Relaxed crystal structures

CaTa2O6 (Pm-3), relaxed in r2SCAN:
{"group": "Pm-3", "cell": {"a": 7.781}, "sites": [["Ca", "1a", 0, 0, 0], ["Ca", "3c", 0, 0.5, 0.5], ["Ta", "8i", 0.2508, 0.2508, 0.2508], ["O", "12j", 0, 0.2227, 0.2747], ["O", "12k", 0.5, 0.2896, 0.2173]]}

LiTaMoO6 (P-421m), relaxed in r2SCAN:
{"group": "P-42_1m", "cell": {"a": 4.666, "c": 9.26}, "sites": [["Li", "2c", 0, 0.5, 0.4149], ["Ta", "2c", 0, 0.5, 0.088], ["Mo", "2c", 0, 0.5, 0.7246], ["O", "4e", 0.3023, 0.8023, 0.0792], ["O", "4e", 0.2857, 0.7857, 0.7697], ["O", "4e", 0.2998, 0.7998, 0.3955]]}

AlTiTaO6 (P-421m), relaxed in r2SCAN:
{"group": "P-42_1m", "cell": {"a": 4.579, "c": 8.893}, "sites": [["Ti", "2c", 0, 0.5, 0.4331], ["Ta", "2c", 0, 0.5, 0.0955], ["Al", "2c", 0, 0.5, 0.7494], ["O", "4e", 0.3078, 0.8078, 0.0877], ["O", "4e", 0.2964, 0.7964, 0.7494], ["O", "4e", 0.3053, 0.8053, 0.4128]]}

CsTaMoO6 (Imma), no spin, relaxed in r2SCAN:
{"group": "Imma", "cell": {"a": 7.373, "b": 7.304, "c": 10.394}, "sites": [["Cs", "4e", 0, 0.25, 0.6231], ["Mo", "4a", 0, 0, 0], ["Ta", "4c", 0.25, 0.25, 0.25], ["O", "4e", 0, 0.25, 0.9434], ["O", "4e", 0, 0.25, 0.3138], ["O", "16j", 0.181, 0.0609, 0.1224]]}

AlSn4Ta3O13 (P1), relaxed in r2SCAN:
{"group": "P1", "cell": {"a": 7.341, "b": 7.381, "c": 7.375, "alpha": 60.47, "beta": 60.71, "gamma": 60.62}, "sites": [["Al", "1a", 0, 0, 0], ["Ta", "1a", 0.4951, -0.0078, 0.0108], ["Ta", "1a", 0.0052, 0.4984, -0.0067], ["Ta", "1a", -0.006, 0.0018, 0.5022], ["Sn", "1a", 0.542, 0.4615, 0.482], ["Sn", "1a", 0.0068, 0.5705, 0.4271], ["Sn", "1a", 0.4336, -0.0159, 0.5727], ["Sn", "1a", 0.5702, 0.4268, -0.0058], ["O", "1a", 0.3991, 0.3593, 0.3654], ["O", "1a", 0.3034, 0.9637, 0.9197], ["O", "1a", 0.9187, 0.3036, 0.9636], ["O", "1a", 0.9654, 0.9167, 0.3045], ["O", "1a", 0.693, 0.0773, 0.0437], ["O", "1a", 0.0455, 0.6894, 0.0806], ["O", "1a", 0.0803, 0.0439, 0.6913], ["O", "1a", 0.9104, 0.3195, 0.3245], ["O", "1a", 0.3072, 0.9558, 0.3136], ["O", "1a", 0.3057, 0.3172, 0.9478], ["O", "1a", 0.0404, 0.6879, 0.6907], ["O", "1a", 0.6711, 0.0833, 0.676], ["O", "1a", 0.6677, 0.6805, 0.0804]]}

SrSn4Ta4O15 (P-3m1), relaxed in r2SCAN:
{"group": "P-3m1", "cell": {"a": 5.628, "c": 13.379}, "sites": [["Sr", "1a", 0, 0, 0], ["Sn", "2d", "1/3", "2/3", 0.2031], ["Sn", "2d", "1/3", "2/3", 0.4375], ["Ta", "2c", 0, 0, 0.2657], ["Ta", "2d", "1/3", "2/3", 0.9113], ["O", "3e", 0.5, 0, 0], ["O", "6i", 0.1619, 0.8381, 0.8338], ["O", "6i", 0.1719, 0.8281, 0.3351]]}

BaSn4Ta4O15 (Cm), relaxed in r2SCAN:
{"group": "Cm", "cell": {"a": 9.892, "b": 5.66, "c": 13.41, "beta": 90.08}, "sites": [["Ba", "2a", 0, 0, 0], ["Sn", "2a", 0.374, 0, 0.1967], ["Sn", "2a", 0.7059, 0, 0.8058], ["Sn", "2a", 0.3336, 0, 0.4379], ["Sn", "2a", 0.6702, 0, 0.5621], ["Ta", "2a", 0.0062, 0, 0.2734], ["Ta", "2a", 0.0099, 0, 0.7258], ["Ta", "2a", 0.3334, 0, 0.9097], ["Ta", "2a", 0.6735, 0, 0.0916], ["O", "2a", 0.4853, 0, -0.0019], ["O", "4b", 0.2376, 0.2515, 0.0011], ["O", "2a", 0.151, 0, 0.8305], ["O", "4b", 0.8953, 0.2367, 0.8312], ["O", "2a", 0.828, 0, 0.1696], ["O", "4b", 0.0638, 0.2569, 0.1697], ["O", "2a", 0.1604, 0, 0.3494], ["O", "4b", 0.9113, 0.2579, 0.3347], ["O", "2a", 0.824, 0, 0.6685], ["O", "4b", 0.0787, 0.2506, 0.654]]}

KTaMoO6 (Pm), relaxed in r2SCAN:
{"group": "Pm", "cell": {"a": 3.954, "b": 5.548, "c": 5.519, "beta": 90.2}, "sites": [["K", "1a", 0, 0, 0], ["Ta", "1b", 0.4858, 0.5, 0.9803], ["Mo", "1a", 0.5426, 0, 0.4873], ["O", "1a", 0.9844, 0, 0.5093], ["O", "1b", 0.9851, 0.5, 0.0178], ["O", "2c", 0.4861, 0.239, 0.7629], ["O", "2c", 0.488, 0.2401, 0.2703]]}

KTaMoO6 (Cmm2), relaxed in r2SCAN:
{"group": "Cmm2", "cell": {"a": 11.074, "b": 11.088, "c": 3.944}, "sites": [["K", "4c", 0.25, 0.25, 0], ["Ta", "4d", 0.2252, 0, 0.4855], ["Mo", "4e", 0, 0.2706, 0.5432], ["O", "4d", 0.247, 0, 0.9857], ["O", "4e", 0, 0.2578, 0.986], ["O", "8f", 0.1209, 0.1323, 0.4865], ["O", "8f", 0.1243, 0.3726, 0.4894]]}

KTaMoO6 (Cmm2), relaxed in LDA:
{"group": "Cmm2", "cell": {"a": 10.905, "b": 10.958, "c": 3.903}, "sites": [["K", "4c", 0.25, 0.25, 0], ["Ta", "4d", 0.2283, 0, 0.4845], ["Mo", "4e", 0, 0.2687, 0.5403], ["O", "4d", 0.247, 0, 0.9847], ["O", "4e", 0, 0.2589, 0.9904], ["O", "8f", 0.1206, 0.1337, 0.4861], ["O", "8f", 0.1259, 0.3737, 0.4885]]}

KTaMoO6 (R3m), relaxed in LDA:
{"group": "R3m", "cell": {"a": 5.477, "c": 13.424}, "sites": [["K", "3a", 0, 0, 0.243], ["Mo", "3a", 0, 0, 0.9883], ["Ta", "3a", 0, 0, 0.4868], ["O", "9b", 0.1632, 0.3264, 0.0815], ["O", "9b", 0.8356, 0.6712, 0.9185]]}

LiTaMoO6 (P31c), relaxed in LDA:
{"group": "P31c", "cell": {"a": 4.931, "c": 8.914}, "sites": [["Ta", "2a", 0, 0, 0.008], ["Li", "2b", "1/3", "2/3", 0.2272], ["Mo", "2b", "1/3", "2/3", 0.7572], ["O", "6c", 0.3418, 0.0291, 0.1178], ["O", "6c", 0.661, 0.9713, 0.8613]]}

LiTaMoO6 (P31c), relaxed in LDA:
{"group": "P31c", "cell": {"a": 4.957, "c": 8.817}, "sites": [["Mo", "2a", 0, 0, 0.018], ["Li", "2b", "1/3", "2/3", 0.2677], ["Ta", "2b", "1/3", "2/3", 0.7702], ["O", "6c", 0.3258, 0.0253, 0.126], ["O", "6c", 0.6751, 0.9816, 0.8778]]}

LiTaMoO6 (P31c), relaxed in r2SCAN:
{"group": "P31c", "cell": {"a": 4.998, "c": 9.05}, "sites": [["Ta", "2a", 0, 0, 0.01], ["Li", "2b", "1/3", "2/3", 0.2159], ["Mo", "2b", "1/3", "2/3", 0.7588], ["O", "6c", 0.3404, 0.0305, 0.113], ["O", "6c", 0.6592, 0.9677, 0.8563]]}

LiTaMoO6 (P21/c), relaxed in LDA:
{"group": "P2_1/c", "cell": {"a": 4.93, "b": 8.547, "c": 8.879, "beta": 90.27}, "sites": [["Li", "4e", 0.2505, 0.0858, 0.2453], ["Ta", "4e", 0.2342, 0.7217, 0.9903], ["Mo", "4e", 0.2494, 0.0829, 0.776], ["O", "4e", 0.0628, 0.5964, 0.6194], ["O", "4e", 0.0821, 0.2329, 0.6324], ["O", "4e", 0.1056, 0.5761, 0.1322], ["O", "4e", 0.3894, 0.5837, 0.3761], ["O", "4e", 0.4311, 0.5886, 0.8653], ["O", "4e", 0.4311, 0.2361, 0.8761]]}

LiTaMoO6 (P21/c), relaxed in r2SCAN:
{"group": "P2_1/c", "cell": {"a": 4.994, "b": 8.673, "c": 8.979, "beta": 90.5}, "sites": [["Li", "4e", 0.2488, 0.0877, 0.2473], ["Ta", "4e", 0.2329, 0.7177, 0.9883], ["Mo", "4e", 0.2493, 0.0818, 0.7795], ["O", "4e", 0.0583, 0.596, 0.6202], ["O", "4e", 0.0808, 0.231, 0.6316], ["O", "4e", 0.1089, 0.5767, 0.1314], ["O", "4e", 0.3881, 0.5835, 0.3758], ["O", "4e", 0.4288, 0.5884, 0.8663], ["O", "4e", 0.4319, 0.2333, 0.8751]]}

LiTaMoO6 (R3), relaxed in r2SCAN:
{"group": "R3", "cell": {"a": 5.122, "c": 13.735}, "sites": [["Li", "3a", 0, 0, 0.028], ["Ta", "3a", 0, 0, 0.2522], ["Mo", "3a", 0, 0, 0.7482], ["O", "9b", -0.0024, 0.4067, 0.4785], ["O", "9b", 0.0445, 0.7039, 0.3175]]}

LiTaMoO6 (Pbcn), relaxed in r2SCAN:
{"group": "Pbcn", "cell": {"a": 4.585, "b": 17.364, "c": 5.015}, "sites": [["Ta", "4c", 0, 0.0524, 0.25], ["Mo", "4c", 0, 0.3648, 0.25], ["Li", "4c", 0, 0.7211, 0.25], ["O", "8d", 0.2716, 0.1187, 0.4347], ["O", "8d", 0.2734, 0.4615, 0.4183], ["O", "8d", 0.2662, 0.8012, 0.4094]]}
